Relaxed structures from a DFT study of WF6 adsorbed on amorphous HfO2 with 6.7 OH per nm²

They can include metastable forms and reference structures, such as a clean host or a free molecule. Learned potentials proposed many of the starting structures, and made any amorphous part.

A slab (F6H14Hf28O63W), relaxed in r2SCAN+rVV10 with the first 49 atoms held:
112
Lattice="11.0452 0 0 -0.3012 10.8186 0 0 0 34" pbc="T T F"
H 3.936 6.808 5
O 4.146 7.473 5.655
H 0.503 1.544 6.021
H 2.618 3.776 6.006
O 1.034 0.885 6.479
O 1.971 3.436 6.627
H 6.892 8.544 6.691
O 1.544 9.102 6.869
O 9.528 8.735 7.066
Hf 3.057 7.979 7.209
H 4.377 10.627 7.22
O 2.018 6.307 7.3
O 4.565 9.685 7.311
O 6.901 8.257 7.61
Hf -0.088 9.996 7.559
O 10.165 4.413 7.75
Hf 2.333 1.742 7.914
O 4.261 1.958 7.916
Hf 1.026 4.792 7.981
H 6.879 6.044 7.958
O 9.872 0.572 8.287
O 6.962 5.309 8.578
O 7.571 2.533 8.751
Hf 8.725 8.243 8.782
O 1.72 0.124 8.932
Hf 5.617 9.168 9.042
O 1.548 3.061 9.13
Hf 8.717 4.309 9.109
O 3.958 7.954 9.117
Hf 5.618 2.347 9.356
O 9.403 6.454 9.389
O 10.53 9.066 9.431
O 5.564 0.263 9.567
Hf 8.797 1.012 9.78
O 7.66 9.826 9.836
O 0.983 5.385 9.872
O 5.046 4.194 9.951
O 6.887 7.56 9.973
O 9.74 2.813 10.215
Hf 6.206 5.764 10.69
O 1.466 8.172 10.661
Hf 0.733 10.249 10.7
Hf -0.152 6.857 10.828
Hf 0.517 3.438 10.92
O 7.726 4.499 10.956
O 4.279 2.079 11.061
O 6.846 1.814 11.203
Hf 3.387 7.977 11.179
O 5.192 9.052 11.168
O 9.933 0.166 11.274
O 0.964 1.469 11.332
O 4.173 6.113 11.328
Hf 5.186 0.31 11.648
O 10.293 5.036 11.591
O 2.789 10.174 11.557
Hf 4.02 4.008 11.756
O 9.417 8.099 11.786
Hf 7.391 8.684 11.754
O 2.088 3.826 12.153
O 6.779 6.856 12.487
O 6.698 10.444 12.512
Hf 7.463 3.127 12.617
O 5.756 4.266 12.627
O 0.444 9.901 12.727
O 0.408 6.859 12.905
Hf 10.765 1.057 12.984
O 10.95 3.148 13.214
O 3.019 8.096 13.24
O 8.838 1.728 13.314
O 4.429 0.126 13.532
Hf 10.212 5.151 13.573
O 8.258 4.713 13.81
Hf 10.156 8.606 13.756
O 7.956 8.753 13.829
Hf 2.246 10.079 13.752
H 5.764 4.957 13.894
O 6.476 1.849 13.966
O 3.169 5.16 13.962
O 1.556 1.221 14.058
Hf 1.813 3.308 14.148
Hf 7.914 0.119 14.179
O 3.869 2.87 14.335
Hf 7.447 6.706 14.431
Hf 1.922 6.808 14.367
O 9.628 10.523 14.382
O 9.478 6.836 14.561
O 0.742 5.043 14.814
O 5.82 5.394 14.836
O 1.005 8.608 14.857
Hf 4.927 1.309 15.081
Hf 4.153 4.603 15.672
F 6.26 7.978 15.659
O 3.111 10.689 15.703
O 6.629 0.173 15.814
O 3.106 6.462 16.102
O 2.359 3.547 16.233
O 5.246 2.877 16.508
H 2.544 10.684 16.479
O 7.675 6.281 16.634
F 8.402 8.703 16.566
H 6.343 10.351 16.556
H 1.716 4.065 16.731
H 6.15 2.999 16.816
H 3.431 7.093 16.754
W 7.168 7.647 17.613
F 5.223 7.387 17.717
O 4.505 5.005 17.846
F 6.459 9.431 17.892
H 4.827 5.903 18.094
H 4.984 4.349 18.36
F 8.512 8.054 18.824
F 6.857 6.468 19.067

A slab (F6H14Hf28O63W), relaxed in r2SCAN+rVV10 with the first 49 atoms held:
112
Lattice="11.0452 0 0 -0.3012 10.8186 0 0 0 34" pbc="T T F"
H 3.936 6.808 5
O 4.146 7.473 5.655
H 0.503 1.544 6.021
H 2.618 3.776 6.006
O 1.034 0.885 6.479
O 1.971 3.436 6.627
H 6.892 8.544 6.691
O 1.544 9.102 6.869
O 9.528 8.735 7.066
Hf 3.057 7.979 7.209
H 4.377 10.627 7.22
O 2.018 6.307 7.3
O 4.565 9.685 7.311
O 6.901 8.257 7.61
Hf -0.088 9.996 7.559
O 10.165 4.413 7.75
Hf 2.333 1.742 7.914
O 4.261 1.958 7.916
Hf 1.026 4.792 7.981
H 6.879 6.044 7.958
O 9.872 0.572 8.287
O 6.962 5.309 8.578
O 7.571 2.533 8.751
Hf 8.725 8.243 8.782
O 1.72 0.124 8.932
Hf 5.617 9.168 9.042
O 1.548 3.061 9.13
Hf 8.717 4.309 9.109
O 3.958 7.954 9.117
Hf 5.618 2.347 9.356
O 9.403 6.454 9.389
O 10.53 9.066 9.431
O 5.564 0.263 9.567
Hf 8.797 1.012 9.78
O 7.66 9.826 9.836
O 0.983 5.385 9.872
O 5.046 4.194 9.951
O 6.887 7.56 9.973
O 9.74 2.813 10.215
Hf 6.206 5.764 10.69
O 1.466 8.172 10.661
Hf 0.733 10.249 10.7
Hf -0.152 6.857 10.828
Hf 0.517 3.438 10.92
O 7.726 4.499 10.956
O 4.279 2.079 11.061
O 6.846 1.814 11.203
Hf 3.387 7.977 11.179
O 5.192 9.052 11.168
O 9.96 0.169 11.244
O 0.984 1.479 11.329
O 4.178 6.116 11.336
O 2.815 10.177 11.536
O 10.29 5.042 11.581
Hf 5.156 0.297 11.655
Hf 4.014 3.996 11.759
O 9.396 8.102 11.814
Hf 7.379 8.701 11.758
O 2.08 3.873 12.168
O 6.783 6.861 12.44
Hf 7.439 3.097 12.639
O 5.754 4.245 12.624
O 6.692 10.441 12.554
O 0.461 9.902 12.71
O 0.407 6.855 12.895
Hf 10.772 1.069 12.966
O 10.952 3.16 13.208
O 3.017 8.131 13.243
O 8.835 1.723 13.293
O 4.388 0.271 13.525
Hf 10.251 5.138 13.563
Hf 2.251 10.111 13.731
O 8.274 4.723 13.787
H 5.693 5.07 13.805
Hf 10.178 8.593 13.753
O 7.887 8.692 13.935
O 3.191 5.24 13.983
O 1.534 1.251 14.054
Hf 7.914 0.137 14.228
O 6.552 1.833 14.179
Hf 1.853 3.326 14.168
O 3.867 2.891 14.286
Hf 7.505 6.633 14.325
O 9.627 10.493 14.278
Hf 1.918 6.826 14.364
O 9.519 6.816 14.614
O 5.782 5.553 14.71
O 0.755 5.046 14.816
O 0.965 8.619 14.846
Hf 4.839 1.373 15.186
O 6.01 10.539 15.635
O 3.02 10.671 15.629
Hf 4.185 4.782 15.739
O 2.41 3.642 16.25
O 2.961 6.531 16.162
O 5.224 3.101 16.416
O 7.071 6.987 16.394
F 8.21 10.672 16.427
H 2.599 10.529 16.48
H 1.723 4.162 16.681
H 6.241 6.509 16.853
H 3.228 7.073 16.91
H 7.457 7.631 17.002
H 5.792 2.99 17.182
F 5.046 0.752 17.357
O 5.131 5.742 17.355
W 6.476 10.52 17.421
F 5.22 9.137 17.55
F 7.32 1.5 17.593
F 7.593 9.135 18.038
H 5.458 5.244 18.106
F 6.118 10.767 19.236

A slab (F6H14Hf28O63W), relaxed in r2SCAN+rVV10 with the first 49 atoms held:
112
Lattice="11.0452 0 0 -0.3012 10.8186 0 0 0 34" pbc="T T F"
H 3.936 6.808 5
O 4.146 7.473 5.655
H 0.503 1.544 6.021
H 2.618 3.776 6.006
O 1.034 0.885 6.479
O 1.971 3.436 6.627
H 6.892 8.544 6.691
O 1.544 9.102 6.869
O 9.528 8.735 7.066
Hf 3.057 7.979 7.209
H 4.377 10.627 7.22
O 2.018 6.307 7.3
O 4.565 9.685 7.311
O 6.901 8.257 7.61
Hf -0.088 9.996 7.559
O 10.165 4.413 7.75
Hf 2.333 1.742 7.914
O 4.261 1.958 7.916
Hf 1.026 4.792 7.981
H 6.879 6.044 7.958
O 9.872 0.572 8.287
O 6.962 5.309 8.578
O 7.571 2.533 8.751
Hf 8.725 8.243 8.782
O 1.72 0.124 8.932
Hf 5.617 9.168 9.042
O 1.548 3.061 9.13
Hf 8.717 4.309 9.109
O 3.958 7.954 9.117
Hf 5.618 2.347 9.356
O 9.403 6.454 9.389
O 10.53 9.066 9.431
O 5.564 0.263 9.567
Hf 8.797 1.012 9.78
O 7.66 9.826 9.836
O 0.983 5.385 9.872
O 5.046 4.194 9.951
O 6.887 7.56 9.973
O 9.74 2.813 10.215
Hf 6.206 5.764 10.69
O 1.466 8.172 10.661
Hf 0.733 10.249 10.7
Hf -0.152 6.857 10.828
Hf 0.517 3.438 10.92
O 7.726 4.499 10.956
O 4.279 2.079 11.061
O 6.846 1.814 11.203
Hf 3.387 7.977 11.179
O 5.192 9.052 11.168
O 9.864 0.172 11.302
O 0.917 1.46 11.339
O 4.163 6.11 11.326
O 10.291 5.035 11.578
O 2.739 10.169 11.575
Hf 5.249 0.359 11.738
Hf 7.386 8.707 11.749
Hf 4.019 4.006 11.761
O 9.401 8.078 11.797
O 2.081 3.819 12.173
O 6.751 6.858 12.449
Hf 7.423 3.073 12.622
O 5.755 4.296 12.637
O 6.737 10.413 12.584
O 0.391 9.887 12.723
O 0.384 6.844 12.908
Hf 10.676 1.04 12.99
O 10.901 3.133 13.19
O 2.995 8.088 13.247
O 8.746 1.7 13.463
O 4.369 0.068 13.558
O 6.203 1.764 13.648
Hf 10.224 5.12 13.556
O 8.255 4.691 13.793
Hf 10.138 8.57 13.754
Hf 2.203 10.08 13.752
H 5.738 4.942 13.911
O 7.937 8.649 13.871
O 3.188 5.202 13.958
O 1.474 1.215 14.062
Hf 1.786 3.26 14.143
O 3.83 2.884 14.322
Hf 7.474 6.592 14.291
Hf 7.875 0.039 14.358
Hf 1.898 6.807 14.351
O 9.59 10.47 14.377
O 9.48 6.776 14.616
O 0.738 5.006 14.791
O 5.827 5.389 14.86
O 0.968 8.59 14.862
Hf 4.9 1.354 15.069
F 5.836 9.682 15.353
Hf 4.089 4.659 15.682
O 3.034 10.817 15.699
O 6.958 1.238 15.895
O 2.319 3.574 16.236
O 2.944 6.417 16.162
O 6.93 7.427 16.172
F 7.888 9.841 16.388
H 2.773 0.061 16.476
O 5.049 2.94 16.57
H 1.647 4.123 16.656
H 7.035 0.86 16.78
H 5.994 2.952 16.765
H 3.237 7.106 16.771
F 4.511 8.483 16.869
W 6.365 8.775 17.149
O 4.821 5.316 17.711
F 5.776 10.463 17.845
H 5.117 6.19 18.061
H 5.211 4.622 18.25
F 7.68 8.819 18.458
F 5.764 7.58 18.557

A slab (F6H14Hf28O63W), relaxed in r2SCAN+rVV10 with the first 49 atoms held:
112
Lattice="11.0452 0 0 -0.3012 10.8186 0 0 0 34" pbc="T T F"
H 3.936 6.808 5
O 4.146 7.473 5.655
H 0.503 1.544 6.021
H 2.618 3.776 6.006
O 1.034 0.885 6.479
O 1.971 3.436 6.627
H 6.892 8.544 6.691
O 1.544 9.102 6.869
O 9.528 8.735 7.066
Hf 3.057 7.979 7.209
H 4.377 10.627 7.22
O 2.018 6.307 7.3
O 4.565 9.685 7.311
O 6.901 8.257 7.61
Hf -0.088 9.996 7.559
O 10.165 4.413 7.75
Hf 2.333 1.742 7.914
O 4.261 1.958 7.916
Hf 1.026 4.792 7.981
H 6.879 6.044 7.958
O 9.872 0.572 8.287
O 6.962 5.309 8.578
O 7.571 2.533 8.751
Hf 8.725 8.243 8.782
O 1.72 0.124 8.932
Hf 5.617 9.168 9.042
O 1.548 3.061 9.13
Hf 8.717 4.309 9.109
O 3.958 7.954 9.117
Hf 5.618 2.347 9.356
O 9.403 6.454 9.389
O 10.53 9.066 9.431
O 5.564 0.263 9.567
Hf 8.797 1.012 9.78
O 7.66 9.826 9.836
O 0.983 5.385 9.872
O 5.046 4.194 9.951
O 6.887 7.56 9.973
O 9.74 2.813 10.215
Hf 6.206 5.764 10.69
O 1.466 8.172 10.661
Hf 0.733 10.249 10.7
Hf -0.152 6.857 10.828
Hf 0.517 3.438 10.92
O 7.726 4.499 10.956
O 4.279 2.079 11.061
O 6.846 1.814 11.203
Hf 3.387 7.977 11.179
O 5.192 9.052 11.168
O 9.926 0.172 11.259
O 0.972 1.468 11.331
O 4.17 6.111 11.332
O 2.783 10.168 11.54
Hf 5.195 0.301 11.649
O 10.282 5.036 11.559
Hf 4.029 3.995 11.777
O 9.411 8.099 11.844
Hf 7.413 8.713 11.765
O 2.083 3.895 12.172
O 6.762 6.878 12.436
Hf 7.457 3.085 12.633
O 5.776 4.295 12.632
O 6.685 10.437 12.595
O 0.427 9.886 12.733
O 0.445 6.829 12.895
Hf 10.722 1.046 12.966
O 10.937 3.131 13.16
O 3.033 8.126 13.248
O 8.804 1.706 13.382
O 4.367 0.209 13.499
Hf 10.251 5.11 13.532
Hf 2.232 10.082 13.726
O 8.281 4.672 13.783
H 5.775 4.966 13.855
Hf 10.164 8.614 13.886
O 7.888 8.698 13.905
O 6.46 1.88 14.029
O 3.245 5.304 13.98
O 1.511 1.238 14.068
Hf 1.81 3.276 14.129
O 3.86 2.973 14.194
Hf 7.864 0.091 14.319
Hf 7.509 6.61 14.282
Hf 1.905 6.822 14.342
O 9.604 10.519 14.312
O 9.498 6.748 14.489
O 0.765 5.006 14.784
O 5.862 5.433 14.808
O 1.039 8.623 14.861
Hf 4.824 1.391 15.053
Hf 4.144 4.732 15.662
O 3.022 10.75 15.677
O 6.285 0.092 15.757
O 2.389 3.588 16.203
O 2.957 6.427 16.208
O 7.315 7.354 16.242
F 9.748 8.49 16.24
F 8.129 10.041 16.349
H 2.393 10.796 16.403
O 5.048 2.959 16.512
H 6.064 10.325 16.531
H 1.69 4.112 16.612
H 6.102 6.274 17.041
H 3.005 6.983 16.988
H 5.791 3.053 17.114
O 5.407 5.66 17.372
W 8.204 8.364 17.471
F 6.538 9.294 17.839
F 9.414 7.028 17.98
H 5.281 5.882 18.3
F 9.05 9.526 18.666
F 7.341 7.415 18.869

A slab (H14Hf28O63), relaxed in r2SCAN+rVV10 with the first 49 atoms held:
105
Lattice="11.0452 0 0 -0.3012 10.8186 0 0 0 30" pbc="T T F"
H 3.936 6.808 5
O 4.146 7.473 5.655
H 0.503 1.544 6.021
H 2.618 3.776 6.006
O 1.034 0.885 6.479
O 1.971 3.436 6.627
H 6.892 8.544 6.691
O 1.544 9.102 6.869
O 9.528 8.735 7.066
Hf 3.057 7.979 7.209
H 4.377 10.627 7.22
O 2.018 6.307 7.3
O 4.565 9.685 7.311
O 6.901 8.257 7.61
Hf -0.088 9.996 7.559
O 10.165 4.413 7.75
Hf 2.333 1.742 7.914
O 4.261 1.958 7.916
Hf 1.026 4.792 7.981
H 6.879 6.044 7.958
O 9.872 0.572 8.287
O 6.962 5.309 8.578
O 7.571 2.533 8.751
Hf 8.725 8.243 8.782
O 1.72 0.124 8.932
Hf 5.617 9.168 9.042
O 1.548 3.061 9.13
Hf 8.717 4.309 9.109
O 3.958 7.954 9.117
Hf 5.618 2.347 9.356
O 9.403 6.454 9.389
O 10.53 9.066 9.431
O 5.564 0.263 9.567
Hf 8.797 1.012 9.78
O 7.66 9.826 9.836
O 0.983 5.385 9.872
O 5.046 4.194 9.951
O 6.887 7.56 9.973
O 9.74 2.813 10.215
Hf 6.206 5.764 10.69
O 1.466 8.172 10.661
Hf 0.733 10.249 10.7
Hf -0.152 6.857 10.828
Hf 0.517 3.438 10.92
O 7.726 4.499 10.956
O 4.279 2.079 11.061
O 6.846 1.814 11.203
Hf 3.387 7.977 11.179
O 5.192 9.052 11.168
O 9.957 0.164 11.262
O 0.98 1.478 11.338
O 4.173 6.113 11.328
O 2.797 10.178 11.549
Hf 5.154 0.3 11.635
O 10.297 5.038 11.594
Hf 7.383 8.697 11.744
Hf 4.027 4.004 11.767
O 9.406 8.091 11.79
O 2.089 3.872 12.16
O 6.733 6.885 12.467
O 6.69 10.459 12.488
Hf 7.482 3.126 12.61
O 5.774 4.243 12.608
O 0.45 9.904 12.728
O 0.391 6.871 12.918
Hf 10.79 1.062 12.99
O -0.071 3.154 13.229
O 3.018 8.109 13.241
O 8.86 1.724 13.261
O 4.432 0.15 13.532
Hf 10.225 5.152 13.58
O 8.282 4.698 13.803
Hf 10.157 8.595 13.752
O 7.942 8.764 13.834
Hf 2.248 10.084 13.76
H 5.798 4.866 13.923
O 3.203 5.201 14.015
Hf 7.913 0.128 14.14
O 1.574 1.225 14.069
O 6.564 1.865 14.092
Hf 1.863 3.328 14.161
O 3.904 2.86 14.298
Hf 7.419 6.694 14.376
Hf 1.929 6.801 14.374
O 9.629 10.519 14.393
O 9.46 6.838 14.618
O 0.747 5.048 14.819
O 5.881 5.309 14.842
O 0.994 8.62 14.859
Hf 4.93 1.326 15.085
O 3.116 10.679 15.709
O 6.247 10.702 15.71
Hf 4.188 4.675 15.802
O 6.637 7.646 15.953
H 6.152 9.774 15.999
O 2.352 3.588 16.246
O 2.957 6.455 16.169
H 6.048 7.145 16.536
H 2.514 10.734 16.456
O 5.045 2.806 16.61
H 1.68 4.162 16.631
H 3.162 6.921 16.984
H 5.433 2.809 17.486
O 4.916 5.537 17.485
H 5.662 5.209 17.989
